Relaxed structures: Fm-3m LiBr(100) on P63mc GaN(11-20)

2 cells of LiBr(100) on 1 of GaN(11-20), with [010] along [0001]; the film is strained by +1.3% and −4.8% in the plane and +1.6% along its normal. The learned potential PET-MAD placed the film on the substrate, for up to three pairs of terminations. DFT then relaxed up to 6 Å on each side of the interface, with the rest of the substrate held and the rest of the film rigid, and the same atoms of each slab alone.

The strained slab of Fm-3m LiBr(100) alone (14 Br and 14 Li atoms), relaxed in r2SCAN+rVV10:
28
Lattice="5.1828 0 0 0 5.512 0 0 0 30.24" pbc="T T F"
Br 3.072 1.378 6.812
Br 0.483 4.139 6.812
Li 0.481 1.366 7.069
Li 3.075 4.162 7.07
Li 3.074 1.396 9.528
Li 0.481 4.137 9.528
Br 0.482 1.38 9.642
Br 3.072 4.138 9.642
Li 0.48 1.382 12.359
Br 3.072 1.382 12.359
Br 0.48 4.138 12.359
Li 3.072 4.138 12.359
Br 0.48 1.382 15.123
Li 3.072 1.382 15.123
Li 0.48 4.138 15.123
Br 3.072 4.138 15.123
Li 0.48 1.382 17.888
Br 3.072 1.382 17.888
Br 0.48 4.138 17.888
Li 3.072 4.138 17.888
Br 0.484 1.379 20.602
Br 3.075 4.136 20.602
Li 3.078 1.391 20.697
Li 0.486 4.147 20.697
Li 0.48 1.386 23.176
Li 3.071 4.142 23.176
Br 3.072 1.38 23.428
Br 0.48 4.136 23.428
